Relaxed surfaces of H2CCr4 (Pbam)

Miller indices refer to the conventional cell with roughly a = 4.3 Å, b = 9.5 Å, c = 2.7 Å. A slab's termination, or an adsorbate's site, needn't be the most stable one. Unless it was free, the lattice is the bulk crystal's, which may come from another functional.

A (010) slab (8 C, 32 Cr and 16 H atoms), relaxed in r2SCAN:
56
Lattice="4.469 0 0 0 5.6784 0 0 0 33.6361" pbc="T T F"
H 2.217 2.764 7.243
H 2.217 5.604 7.243
Cr 1.226 1.316 7.936
Cr 1.226 4.155 7.936
Cr 3.293 0.054 8.735
Cr 3.293 2.893 8.735
C 0.001 1.44 9.505
C 0.001 4.279 9.505
Cr 1.118 0.006 10.31
Cr 1.118 2.845 10.31
Cr 3.328 1.482 11.173
Cr 3.328 4.322 11.173
H 2.206 0.065 11.907
H 2.206 2.904 11.907
H 4.44 2.817 11.984
H 4.44 5.656 11.984
Cr 1.094 1.404 12.733
Cr 1.094 4.243 12.733
Cr 3.385 0.055 13.642
Cr 3.385 2.894 13.642
C 2.217 1.47 14.391
C 2.217 4.31 14.391
Cr 1.05 0.049 15.136
Cr 1.05 2.888 15.136
Cr 3.337 1.539 16.05
Cr 3.337 4.378 16.05
H 4.461 0.115 16.778
H 4.461 2.954 16.778
H 2.227 0.045 16.858
H 2.227 2.884 16.858
Cr 1.103 1.46 17.586
Cr 1.103 4.299 17.586
Cr 3.285 0.111 18.5
Cr 3.285 2.95 18.5
C 4.451 1.529 19.245
C 4.451 4.368 19.245
Cr 1.151 0.105 19.994
Cr 1.151 2.944 19.994
Cr 3.328 1.595 20.903
Cr 3.328 4.434 20.903
H 4.441 0.095 21.729
H 2.206 0.182 21.652
H 4.441 2.934 21.729
H 2.206 3.021 21.652
Cr 1.093 1.517 22.463
Cr 1.093 4.356 22.463
Cr 3.353 0.154 23.326
Cr 3.353 2.993 23.326
C 2.235 1.559 24.131
C 2.235 4.398 24.131
Cr 1.058 0.106 24.901
Cr 1.058 2.945 24.901
Cr 3.46 1.683 25.7
Cr 3.46 4.522 25.7
H 4.452 0.235 26.393
H 4.452 3.074 26.393

A (111) slab (20 C, 80 Cr and 40 H atoms), relaxed in r2SCAN:
140
Lattice="10.5892 0 0 3.8293 9.9881 0 0 0 27.0736" pbc="T T F"
H 6.489 3.244 6.981
H 11.783 3.244 6.981
H 3.511 2.196 7.392
H 8.805 2.196 7.392
Cr 5.147 2.836 8.01
Cr 10.441 2.836 8.01
Cr 2.428 3.541 8.27
Cr 7.723 3.541 8.27
Cr 0.641 0.08 8.513
Cr 5.936 0.08 8.513
C 6.229 9.114 8.57
C 11.524 9.114 8.57
Cr 3.341 0.877 8.657
Cr 8.635 0.877 8.657
C 4.194 4.328 8.865
C 9.488 4.328 8.865
Cr 5.183 7.466 9.077
Cr 10.477 7.466 9.077
Cr 7.922 8.311 9.233
Cr 13.217 8.311 9.233
H 4.983 1.549 9.438
H 10.278 1.549 9.438
H 6.916 6.355 9.426
H 12.211 6.355 9.426
Cr 5.879 4.778 9.703
Cr 11.173 4.778 9.703
Cr 3.265 5.612 9.93
Cr 8.559 5.612 9.93
Cr 1.334 2.169 10.127
Cr 6.629 2.169 10.127
Cr 3.933 3.038 10.547
Cr 9.228 3.038 10.547
H 3.065 1.324 10.633
H 8.36 1.324 10.633
H 4.953 6.208 10.579
H 10.247 6.208 10.579
Cr 5.876 9.473 10.74
Cr 11.171 9.473 10.74
Cr 4.761 0.353 11.054
Cr 10.056 0.353 11.054
C 5.712 3.618 11.205
C 11.007 3.618 11.205
C 7.626 8.601 11.204
C 12.92 8.601 11.203
Cr 6.638 6.873 11.328
Cr 11.933 6.873 11.328
Cr 4.072 7.744 11.598
Cr 9.367 7.744 11.598
H 1.172 0.974 11.798
H 6.467 0.974 11.798
H 3.091 5.958 11.812
H 8.386 5.958 11.812
Cr 2.155 4.221 11.965
Cr 7.45 4.221 11.965
Cr 4.796 5.082 12.274
Cr 10.09 5.082 12.274
Cr 2.848 1.594 12.488
Cr 8.143 1.594 12.488
Cr 5.502 2.452 12.79
Cr 10.796 2.452 12.79
H 4.564 0.746 12.915
H 9.859 0.746 12.915
H 6.469 5.736 12.945
H 11.764 5.736 12.945
Cr 7.395 8.909 13.15
Cr 12.69 8.909 13.15
Cr 4.849 9.782 13.362
Cr 10.144 9.782 13.362
C 1.949 3.057 13.537
C 7.243 3.057 13.537
C 3.863 8.051 13.537
C 9.158 8.051 13.537
Cr 2.877 6.32 13.711
Cr 8.172 6.32 13.711
Cr 5.626 7.193 13.924
Cr 10.921 7.193 13.924
H 2.723 0.378 14.129
H 8.017 0.378 14.129
H 4.628 5.369 14.158
H 9.923 5.369 14.158
Cr 3.69 3.662 14.283
Cr 8.985 3.662 14.283
Cr 6.344 4.521 14.585
Cr 11.639 4.521 14.585
Cr 4.396 1.032 14.8
Cr 9.691 1.032 14.8
Cr 1.742 1.894 15.109
Cr 7.037 1.894 15.109
H 0.806 0.156 15.261
H 6.101 0.156 15.261
H 2.725 5.14 15.276
H 8.02 5.14 15.276
Cr 3.654 8.358 15.476
Cr 8.949 8.358 15.476
Cr 6.383 9.229 15.746
Cr 11.677 9.23 15.746
C 3.48 2.497 15.869
C 8.774 2.497 15.869
C 5.396 7.501 15.87
C 10.69 7.501 15.87
Cr 4.431 5.761 16.02
Cr 9.725 5.761 16.02
Cr 7.145 6.629 16.334
Cr 12.44 6.629 16.334
H 6.127 4.79 16.44
H 11.421 4.79 16.44
Cr 5.259 3.076 16.527
Cr 10.554 3.076 16.527
H 8.068 9.894 16.495
H 13.363 9.894 16.495
Cr 2.563 3.945 16.947
Cr 7.858 3.945 16.947
Cr 0.633 0.502 17.143
Cr 5.928 0.502 17.143
Cr 3.313 1.336 17.371
Cr 8.608 1.336 17.371
H 4.209 4.566 17.635
H 9.503 4.566 17.635
H 6.105 9.747 17.647
H 11.4 9.747 17.647
Cr 5.099 7.791 17.84
Cr 10.393 7.791 17.841
Cr 7.839 8.636 17.997
Cr 13.133 8.636 17.997
C 4.998 1.786 18.209
C 10.293 1.786 18.209
Cr 5.851 5.238 18.417
Cr 11.146 5.238 18.417
C 6.792 6.989 18.504
C 12.087 6.989 18.504
Cr 3.257 6.034 18.56
Cr 8.551 6.034 18.56
Cr 1.469 2.573 18.804
Cr 6.764 2.573 18.804
Cr 4.045 3.278 19.063
Cr 9.34 3.278 19.063
H 5.681 3.918 19.681
H 10.976 3.918 19.681
H 2.703 2.87 20.092
H 7.998 2.87 20.092

A (130) slab (16 C, 64 Cr and 32 H atoms), relaxed in r2SCAN:
112
Lattice="5.6784 0 0 0.1065 16.5587 0 0 0 24.7277" pbc="T T F"
H 2.49 9.98 6.92
H 5.329 9.98 6.921
Cr 2.76 13.145 7.031
Cr 5.599 13.146 7.031
H 0.566 7.406 7.247
H 3.405 7.406 7.247
Cr 1.135 10.835 7.769
Cr 3.975 10.835 7.77
H 0.084 1.67 7.958
H 2.923 1.67 7.958
Cr 2.074 8.399 7.984
Cr 4.913 8.399 7.984
C 1.694 4.62 8.304
C 4.533 4.62 8.304
Cr 0.241 6.009 8.386
Cr 3.08 6.009 8.386
C 1.349 12.816 8.417
C 4.188 12.816 8.417
Cr 0.319 3.335 8.589
Cr 3.158 3.335 8.589
Cr 1.495 1.013 9.014
Cr 4.334 1.013 9.014
H 2.92 16.132 8.951
H 5.758 16.132 8.95
Cr 1.439 14.767 9.09
Cr 4.279 14.767 9.09
Cr 2.786 12.381 9.673
Cr 5.625 12.381 9.673
Cr 0.108 9.839 9.837
Cr 2.947 9.839 9.837
Cr 1.428 7.473 10.311
Cr 4.267 7.473 10.311
Cr 1.647 4.715 10.432
Cr 4.487 4.715 10.432
H 0.076 6.174 10.45
H 2.915 6.174 10.45
H 2.872 14.357 10.455
H 5.712 14.357 10.455
C 1.527 1.033 11.039
C 4.366 1.033 11.039
Cr 0.125 2.42 10.981
Cr 2.964 2.42 10.981
C 1.515 9.308 11.139
C 4.354 9.308 11.139
Cr 0.188 16.207 11.131
Cr 3.028 16.207 11.131
H 0.086 12.53 11.65
H 2.925 12.53 11.65
H 0.189 4.251 11.686
H 3.028 4.251 11.686
Cr 1.445 13.912 11.67
Cr 4.284 13.912 11.67
Cr 1.523 11.212 11.764
Cr 4.362 11.212 11.764
Cr 0.127 6.232 12.34
Cr 2.966 6.232 12.34
Cr 0.086 8.794 12.388
Cr 2.925 8.793 12.388
Cr 1.53 3.814 12.963
Cr 4.369 3.814 12.963
H 2.863 10.774 13.042
H 5.703 10.774 13.042
Cr 1.607 1.114 13.058
Cr 4.447 1.114 13.058
H 0.127 2.495 13.078
H 2.966 2.495 13.078
C 1.538 5.717 13.589
C 4.377 5.717 13.589
Cr 0.131 15.377 13.597
Cr 2.97 15.377 13.597
Cr 0.088 12.606 13.747
Cr 2.927 12.606 13.747
C 1.526 13.992 13.688
C 4.365 13.992 13.689
H 0.18 0.668 14.272
H 3.019 0.668 14.272
H 0.138 8.852 14.277
H 2.977 8.852 14.277
Cr 1.405 10.31 14.296
Cr 4.244 10.31 14.296
Cr 1.624 7.552 14.417
Cr 4.463 7.552 14.417
Cr 0.105 5.186 14.891
Cr 2.944 5.186 14.891
Cr 0.266 2.645 15.054
Cr 3.106 2.645 15.054
Cr 1.613 0.259 15.638
Cr 4.452 0.259 15.638
Cr 1.557 14.012 15.714
Cr 4.397 14.012 15.714
H 0.239 15.452 15.777
H 3.079 15.453 15.777
Cr 2.733 11.69 16.139
Cr 5.572 11.69 16.139
C 1.703 2.209 16.311
C 4.543 2.209 16.311
Cr 2.812 9.016 16.341
Cr 5.651 9.016 16.341
C 1.359 10.405 16.424
C 4.198 10.405 16.424
Cr 0.979 6.626 16.743
Cr 3.818 6.626 16.743
H 0.129 13.356 16.769
H 2.968 13.356 16.769
Cr 1.917 4.19 16.958
Cr 4.756 4.19 16.958
H 2.487 7.619 17.481
H 5.326 7.619 17.481
Cr 0.292 1.88 17.697
Cr 3.131 1.88 17.697
H 0.562 5.045 17.807
H 3.401 5.045 17.807

A (101) slab (20 C, 80 Cr and 40 H atoms), relaxed in r2SCAN with the first 56 atoms held:
140
Lattice="9.7188 0 0 -0.0623 10.589 0 0 0 26.8153" pbc="T T F"
H 2.532 0.739 11.278
H 7.312 0.716 11.349
C 4.906 3.375 11.314
H 2.501 6.034 11.278
H 7.28 6.01 11.349
C 4.875 8.669 11.314
Cr 5.668 1.632 11.879
Cr 0.809 1.718 11.933
Cr 5.637 6.927 11.879
Cr 0.777 7.012 11.933
Cr 1.709 4.29 11.953
Cr 6.568 4.293 11.955
Cr 1.678 9.585 11.953
Cr 6.537 9.587 11.955
H 2.452 2.587 12.537
H 7.391 2.641 12.486
C 0.047 5.261 12.512
H 2.421 7.881 12.537
H 7.36 7.935 12.486
C 0.016 10.555 12.512
Cr 3.275 0.934 13.069
Cr 8.134 0.937 13.071
Cr 9.035 3.509 13.091
Cr 4.175 3.595 13.145
Cr 3.244 6.229 13.069
Cr 8.103 6.231 13.071
Cr 9.004 8.804 13.091
Cr 4.144 8.889 13.145
C 4.937 1.852 13.71
H 2.532 4.511 13.675
H 7.312 4.488 13.745
C 4.906 7.147 13.71
H 2.501 9.806 13.675
H 7.28 9.782 13.745
Cr 5.699 0.11 14.275
Cr 0.84 0.195 14.329
Cr 1.74 2.768 14.35
Cr 5.668 5.405 14.275
Cr 0.809 5.49 14.329
Cr 1.709 8.063 14.35
Cr 6.599 2.771 14.351
Cr 6.568 8.065 14.351
H 2.483 1.064 14.934
H 7.422 1.118 14.883
C 0.078 3.739 14.908
H 2.452 6.359 14.934
H 7.391 6.413 14.883
C 0.047 9.033 14.908
Cr 9.066 1.987 15.487
Cr 4.206 2.072 15.542
Cr 3.275 4.707 15.465
Cr 8.134 4.709 15.467
Cr 9.035 7.282 15.487
Cr 4.175 7.367 15.542
Cr 3.244 10.001 15.465
Cr 8.103 10.003 15.467
H 2.59 0.009 6.876
H 2.559 5.303 6.876
Cr 0.929 4.514 7.224
Cr 0.897 9.808 7.224
Cr 1.799 1.747 7.268
Cr 1.767 7.041 7.268
C 0.011 2.77 7.426
C -0.02 8.064 7.426
Cr 3.248 4.079 8.247
Cr 3.217 9.373 8.247
Cr 9.047 1.116 8.263
Cr 8.197 3.833 8.289
Cr 9.016 6.41 8.263
Cr 8.166 9.127 8.289
Cr 4.226 1.379 8.526
Cr 4.195 6.673 8.526
C 5.027 4.896 8.812
C 4.996 10.191 8.812
H 2.571 2.183 8.929
H 7.124 2.158 8.936
H 2.54 7.478 8.929
H 7.093 7.452 8.936
Cr 0.791 3.219 9.466
Cr 5.645 3.218 9.515
Cr 0.76 8.513 9.466
Cr 5.614 8.513 9.515
Cr 1.712 0.501 9.613
Cr 6.587 0.497 9.605
Cr 1.681 5.795 9.613
Cr 6.556 5.791 9.605
C 0.039 1.471 10.125
H 7.304 4.128 10.079
C 0.008 6.765 10.125
H 7.273 9.422 10.079
H 2.477 4.117 10.181
H 2.446 9.412 10.181
Cr 8.105 2.448 10.642
Cr 8.074 7.743 10.642
Cr 3.249 2.453 10.665
Cr 8.994 5.026 10.702
Cr 3.218 7.748 10.665
Cr 8.963 10.321 10.702
Cr 4.152 5.124 10.76
Cr 4.121 10.418 10.76
C 4.983 0.341 16.112
H 7.341 2.935 16.091
H 2.53 2.96 16.07
C 4.952 5.635 16.112
H 7.31 8.23 16.091
H 2.498 8.254 16.07
Cr 5.687 3.856 16.596
Cr 5.655 9.151 16.596
Cr 0.893 3.977 16.739
Cr 0.862 9.272 16.739
Cr 1.74 1.26 16.786
Cr 6.63 1.25 16.814
Cr 6.599 6.545 16.814
Cr 1.708 6.554 16.786
H 7.351 4.847 17.216
H 7.32 10.141 17.216
H 2.465 4.844 17.403
H 2.434 10.138 17.403
C 0.193 2.29 17.486
C 0.162 7.585 17.486
Cr 3.33 3.144 17.741
Cr 3.299 8.439 17.741
Cr 9.061 0.512 17.828
Cr 9.03 5.806 17.828
Cr 4.198 0.501 17.866
Cr 8.223 3.242 17.899
Cr 4.167 5.795 17.865
Cr 8.192 8.537 17.899
H 2.797 1.533 18.339
H 2.766 6.827 18.339
H 7.405 1.424 18.492
H 7.374 6.718 18.492
C 4.756 4.149 18.596
C 4.725 9.443 18.596
Cr 5.669 2.404 18.87
Cr 5.638 7.698 18.87
Cr 6.501 5.022 19.005
Cr 6.47 10.317 19.005
H 7.279 3.449 19.485
H 7.247 8.743 19.485
